Relaxed structures: Pm-3m Ba3SnO(110) on P63/mmc V2AlC(0001)

3 cells of Ba3SnO(110) on 17 of V2AlC(0001), with [1-10] along [5-4-10]; the film is strained by +0.4% and −3.0% in the plane and +1.0% along its normal. The learned potential PET-MAD placed the film on the substrate, for up to three pairs of terminations. DFT then relaxed up to 6 Å on each side of the interface, with the rest of the substrate held and the rest of the film rigid, and the same atoms of each slab alone.

The interface (34 Al, 27 Ba, 34 C, 9 O, 9 Sn and 68 V atoms), relaxed in r2SCAN+rVV10:
181
Lattice="-1.4399 7.4818 0 -15.8385 -2.4939 0 0 0 38.4" pbc="T T F"
Al -15.837 -0.827 6.84
Al -12.957 -0.827 6.84
Al -10.078 -0.827 6.84
Al -7.198 -0.827 6.84
Al -14.397 1.667 6.84
Al -11.517 1.667 6.84
Al -8.638 1.667 6.84
Al -5.758 1.667 6.84
Al -2.878 1.667 6.84
Al -15.837 4.161 6.84
Al -12.957 4.161 6.84
Al -10.078 4.161 6.84
Al -7.198 4.161 6.84
Al -4.318 4.161 6.84
Al -1.438 4.161 6.84
Al -5.758 6.655 6.84
Al -2.878 6.655 6.84
V -14.398 -1.661 9.044
V -11.518 -1.661 9.044
V -15.838 0.833 9.044
V -12.958 0.833 9.044
V -10.078 0.833 9.044
V -7.199 0.833 9.044
V -4.319 0.833 9.044
V -1.439 0.833 9.044
V -14.398 3.327 9.044
V -11.518 3.327 9.044
V -8.639 3.327 9.044
V -5.759 3.327 9.044
V -2.879 3.327 9.044
V -10.078 5.821 9.044
V -7.199 5.821 9.044
V -4.319 5.821 9.044
V -1.439 5.821 9.044
C -14.399 0.004 10.168
C -11.519 0.003 10.168
C -8.639 0.003 10.168
C -5.759 0.003 10.168
C -2.88 0.004 10.168
C 0 0.004 10.168
C -15.838 2.497 10.168
C -12.959 2.497 10.168
C -10.079 2.497 10.168
C -7.199 2.497 10.168
C -4.319 2.497 10.168
C -1.44 2.497 10.168
C -14.399 4.991 10.168
C -11.519 4.991 10.168
C -8.639 4.991 10.168
C -5.759 4.991 10.168
C -2.88 4.991 10.168
V -15.838 -0.829 11.3
V -12.958 -0.829 11.3
V -10.079 -0.829 11.3
V -7.199 -0.829 11.3
V -14.398 1.665 11.3
V -11.518 1.665 11.3
V -8.639 1.665 11.3
V -5.759 1.665 11.3
V -2.879 1.665 11.3
V -15.838 4.159 11.3
V -12.958 4.159 11.3
V -10.079 4.159 11.3
V -7.199 4.159 11.3
V -4.319 4.159 11.3
V -1.44 4.159 11.3
V -5.759 6.653 11.3
V -2.879 6.653 11.3
Al -14.399 -1.663 13.448
Al -11.519 -1.663 13.448
Al -15.838 0.831 13.448
Al -12.959 0.831 13.448
Al -10.079 0.831 13.448
Al -7.199 0.831 13.448
Al -4.32 0.831 13.448
Al -1.44 0.831 13.448
Al -14.399 3.325 13.448
Al -11.519 3.325 13.448
Al -8.639 3.325 13.448
Al -5.76 3.325 13.448
Al -2.88 3.325 13.448
Al -10.079 5.819 13.448
Al -7.199 5.819 13.448
Al -4.32 5.819 13.448
Al -1.44 5.819 13.448
V -15.846 -0.825 15.588
V -12.961 -0.83 15.592
V -10.073 -0.842 15.611
V -7.212 -0.844 15.609
V -14.397 1.667 15.601
V -11.521 1.678 15.618
V -8.653 1.668 15.618
V -5.756 1.657 15.601
V -2.886 1.661 15.605
V -12.955 4.149 15.617
V -7.212 4.149 15.612
V -4.325 4.149 15.601
V -15.839 4.161 15.593
V -10.083 4.15 15.644
V -1.446 4.155 15.598
V -5.758 6.645 15.599
V -2.892 6.65 15.6
C -14.398 0.004 16.722
C -11.519 0.012 16.733
C -8.645 0.007 16.741
C -5.76 -0.003 16.727
C -2.881 -0.004 16.748
C -0.008 0.015 16.713
C -15.834 2.499 16.73
C -7.177 2.481 16.738
C -1.447 2.499 16.739
C -14.408 4.984 16.733
C -5.758 4.981 16.735
C -2.887 4.991 16.732
C -12.975 2.495 16.759
C -10.081 2.504 16.794
C -4.32 2.495 16.75
C -11.51 4.978 16.778
C -8.658 4.974 16.782
V -11.536 -1.651 17.782
V -14.409 -1.646 17.805
V -15.839 0.835 17.799
V -12.965 0.826 17.811
V -10.078 0.824 17.831
V -7.196 0.817 17.807
V -4.322 0.826 17.814
V -1.437 0.848 17.82
V -14.412 3.335 17.839
V -5.753 3.327 17.82
V -2.876 3.34 17.82
V -7.198 5.824 17.792
V -4.323 5.815 17.83
V -1.435 5.84 17.778
V -11.541 3.313 17.873
V -8.591 3.288 17.869
V -10.085 5.853 17.887
Sn -9.857 4.11 20.1
Ba -1.762 5.98 20.579
Ba -11.495 -1.754 20.744
Ba -6.817 5.835 20.78
Ba -14.962 0.152 21.09
Ba -8.476 0.76 21.351
Ba -3.409 1.612 21.439
O -6.012 0.53 22.366
O -1.01 1.746 22.361
O -10.763 -0.047 22.463
Sn -14.744 3.483 22.643
Sn -4.174 5.003 22.742
Ba -11.74 1.812 23.871
Ba -0.394 0.02 24.139
Ba -6.228 2.537 24.24
Ba -1.171 3.546 24.311
Ba -10.963 -1.664 24.378
Ba -6.932 6.612 24.372
Sn -13.904 -0.423 26.257
Sn -8.625 0.409 26.257
Sn -3.345 1.24 26.257
Ba -14.624 3.318 26.257
O -11.985 3.734 26.257
Ba -9.345 4.15 26.257
O -6.705 4.565 26.257
Ba -4.065 4.981 26.257
O -1.425 5.397 26.257
Ba -10.95 -1.696 28.008
Ba -5.67 -0.865 28.008
Ba -0.391 -0.034 28.008
Ba -11.675 1.957 28.359
Ba -6.395 2.788 28.359
Ba -1.115 3.619 28.359
Sn -14.671 3.395 29.95
Sn -9.392 4.226 29.95
Sn -4.112 5.058 29.95
O -11.167 -0.355 30.207
O -5.887 0.476 30.207
O -0.608 1.307 30.207
Ba -13.941 -0.25 30.363
Ba -8.661 0.581 30.363
Ba -3.382 1.412 30.363
Ba -12.263 5.09 31.652
Ba -6.983 5.922 31.652
Ba -1.704 6.753 31.652

The strained slab of Pm-3m Ba3SnO(110) alone (27 Ba, 9 O and 9 Sn atoms), relaxed in r2SCAN+rVV10:
45
Lattice="-1.4399 7.4818 0 -15.8385 -2.4939 0 0 0 24" pbc="T T F"
Ba -12.32 5.096 6.566
Ba -7.042 5.934 6.568
Ba -1.762 6.767 6.571
O -11.209 -0.345 8.027
Ba -14.004 -0.183 7.957
O -5.931 0.492 8.032
Ba -8.732 0.648 7.954
O -0.649 1.325 8.036
Ba -3.45 1.478 7.96
Sn -14.735 3.433 8.326
Sn -9.456 4.264 8.325
Sn -4.177 5.097 8.325
Ba -11.72 1.976 10.035
Ba -6.441 2.803 10.027
Ba -1.16 3.632 10.024
Ba -10.994 -1.705 10.17
Ba -5.716 -0.875 10.172
Ba -0.434 -0.045 10.173
Sn -13.967 -0.39 12.021
Sn -8.688 0.441 12.021
Sn -3.409 1.272 12.021
Ba -14.688 3.351 12.021
O -12.048 3.766 12.021
Ba -9.408 4.182 12.021
O -6.768 4.598 12.021
Ba -4.128 5.013 12.021
O -1.489 5.429 12.021
Ba -11.013 -1.664 13.773
Ba -5.734 -0.833 13.773
Ba -0.454 -0.001 13.773
Ba -11.738 1.989 14.123
Ba -6.458 2.82 14.123
Ba -1.179 3.652 14.123
Sn -14.734 3.427 15.715
Sn -9.455 4.259 15.715
Sn -4.175 5.09 15.715
O -11.23 -0.323 15.971
O -5.95 0.508 15.971
O -0.671 1.34 15.971
Ba -14.004 -0.218 16.127
Ba -8.725 0.613 16.127
Ba -3.445 1.445 16.127
Ba -12.326 5.123 17.417
Ba -7.047 5.954 17.417
Ba -1.767 6.785 17.417

The interface (34 Al, 27 Ba, 34 C, 9 O, 9 Sn and 68 V atoms), relaxed in r2SCAN+rVV10:
181
Lattice="-1.4399 7.4818 0 -15.8385 -2.4939 0 0 0 38.4" pbc="T T F"
V -15.84 -0.833 6.874
V -12.96 -0.833 6.874
V -10.08 -0.833 6.874
V -7.201 -0.833 6.874
V -14.4 1.661 6.874
V -11.52 1.661 6.874
V -8.64 1.661 6.874
V -5.761 1.661 6.874
V -2.881 1.661 6.874
V -15.84 4.155 6.874
V -12.96 4.155 6.874
V -10.08 4.155 6.874
V -7.201 4.155 6.874
V -4.321 4.155 6.874
V -1.441 4.155 6.874
V -5.761 6.649 6.874
V -2.881 6.649 6.874
C -14.398 -0.001 7.938
C -11.519 -0.001 7.938
C -8.639 -0.001 7.938
C -5.759 -0.001 7.938
C -2.879 -0.001 7.938
C 0 -0.001 7.938
C -15.838 2.493 7.938
C -12.958 2.493 7.938
C -10.079 2.493 7.938
C -7.199 2.493 7.938
C -4.319 2.493 7.938
C -1.44 2.493 7.938
C -14.398 4.987 7.938
C -11.519 4.987 7.938
C -8.639 4.987 7.938
C -5.759 4.987 7.938
C -2.879 4.987 7.938
V -14.396 -1.663 9.072
V -11.517 -1.663 9.072
V -15.836 0.831 9.072
V -12.956 0.831 9.072
V -10.077 0.831 9.072
V -7.197 0.831 9.072
V -4.317 0.831 9.072
V -1.438 0.831 9.072
V -14.396 3.325 9.072
V -11.517 3.325 9.072
V -8.637 3.325 9.072
V -5.757 3.325 9.072
V -2.877 3.325 9.072
V -10.077 5.819 9.072
V -7.197 5.819 9.072
V -4.317 5.819 9.072
V -1.438 5.819 9.072
Al -15.838 -0.831 11.224
Al -12.959 -0.831 11.224
Al -10.079 -0.831 11.224
Al -7.199 -0.831 11.224
Al -14.399 1.663 11.224
Al -11.519 1.663 11.224
Al -8.639 1.663 11.224
Al -5.76 1.663 11.224
Al -2.88 1.663 11.224
Al -15.838 4.157 11.224
Al -12.959 4.157 11.224
Al -10.079 4.157 11.224
Al -7.199 4.157 11.224
Al -4.32 4.157 11.224
Al -1.44 4.157 11.224
Al -5.76 6.651 11.224
Al -2.88 6.651 11.224
V -14.395 -1.664 13.37
V -11.516 -1.663 13.379
V -15.838 0.829 13.366
V -12.951 0.826 13.368
V -10.075 0.825 13.372
V -7.194 0.827 13.365
V -4.314 0.825 13.368
V -1.438 0.832 13.37
V -14.398 3.331 13.366
V -11.515 3.33 13.371
V -8.638 3.323 13.367
V -5.756 3.326 13.366
V -2.874 3.32 13.366
V -10.079 5.814 13.373
V -7.194 5.816 13.37
V -4.32 5.82 13.368
V -1.437 5.821 13.364
C -14.396 -0.001 14.491
C -11.52 -0.007 14.509
C -8.637 -0.001 14.495
C -5.762 -0.004 14.498
C -2.882 -0.001 14.5
C -0.004 0.004 14.497
C -15.847 2.501 14.489
C -12.961 2.494 14.485
C -10.081 2.495 14.492
C -7.195 2.493 14.488
C -4.315 2.493 14.485
C -1.438 2.489 14.5
C -14.403 4.985 14.506
C -11.518 4.989 14.511
C -8.643 4.971 14.495
C -5.761 4.99 14.5
C -2.882 4.978 14.483
V -7.21 -0.857 15.602
V -15.832 -0.828 15.621
V -12.975 -0.839 15.629
V -10.072 -0.828 15.634
V -14.412 1.668 15.592
V -11.525 1.663 15.606
V -8.641 1.668 15.605
V -5.753 1.666 15.604
V -2.889 1.663 15.623
V -12.965 4.148 15.62
V -10.086 4.145 15.642
V -4.323 4.148 15.611
V -15.857 4.159 15.631
V -7.201 4.152 15.62
V -1.447 4.154 15.613
V -2.886 6.63 15.599
V -5.765 6.652 15.634
Al -7.184 0.783 17.632
Al -1.417 0.76 17.673
Al -13.028 0.885 17.692
Al -14.4 3.319 17.738
Al -11.489 -1.713 17.755
Al -15.817 0.89 17.78
Al -10.046 0.913 17.785
Al -4.317 0.86 17.838
Al -11.55 3.279 17.813
Al -8.593 3.3 17.805
Al -5.745 3.334 17.798
Al -2.91 3.34 17.793
Al -7.211 5.818 17.78
Al -4.312 5.807 17.757
Al -1.458 5.792 17.799
Al -14.402 -1.657 17.884
Al -10.087 5.805 17.854
Ba -11.875 0.198 20.76
Ba -6.704 1.396 20.842
Ba -1.315 2.025 20.796
Ba -10.241 3.629 21.295
Ba -15.018 2.682 21.478
Ba -4.369 4.371 21.486
O -12.33 2.578 22.207
O -6.645 3.464 22.331
O -1.611 4.232 22.271
Sn -14.284 -1.371 22.579
Sn -9.042 -0.48 22.586
Sn -3.727 0.345 22.559
Ba -7.427 5.346 23.96
Ba -2.125 6.214 24.096
Ba -11.951 1.059 24.233
Ba -12.74 4.584 24.185
Ba -6.61 1.853 24.3
Ba -1.361 2.695 24.272
Ba -14.208 -1.466 26.195
O -11.568 -1.05 26.195
Ba -8.929 -0.635 26.195
O -6.289 -0.219 26.195
Ba -3.649 0.196 26.195
O -1.01 0.612 26.195
Sn -14.928 2.275 26.195
Sn -9.649 3.106 26.195
Sn -4.369 3.937 26.195
Ba -11.974 1.001 27.947
Ba -6.694 1.832 27.947
Ba -1.415 2.664 27.947
Ba -12.698 4.654 28.297
Ba -7.419 5.485 28.297
Ba -2.139 6.317 28.297
Sn -14.255 -1.389 29.889
Sn -8.976 -0.558 29.889
Sn -3.696 0.273 29.889
O -12.191 2.342 30.145
O -6.911 3.173 30.145
O -1.631 4.005 30.145
Ba -14.965 2.447 30.301
Ba -9.685 3.278 30.301
Ba -4.406 4.11 30.301
Ba -11.847 0.306 31.591
Ba -6.567 1.137 31.591
Ba -1.288 1.968 31.591
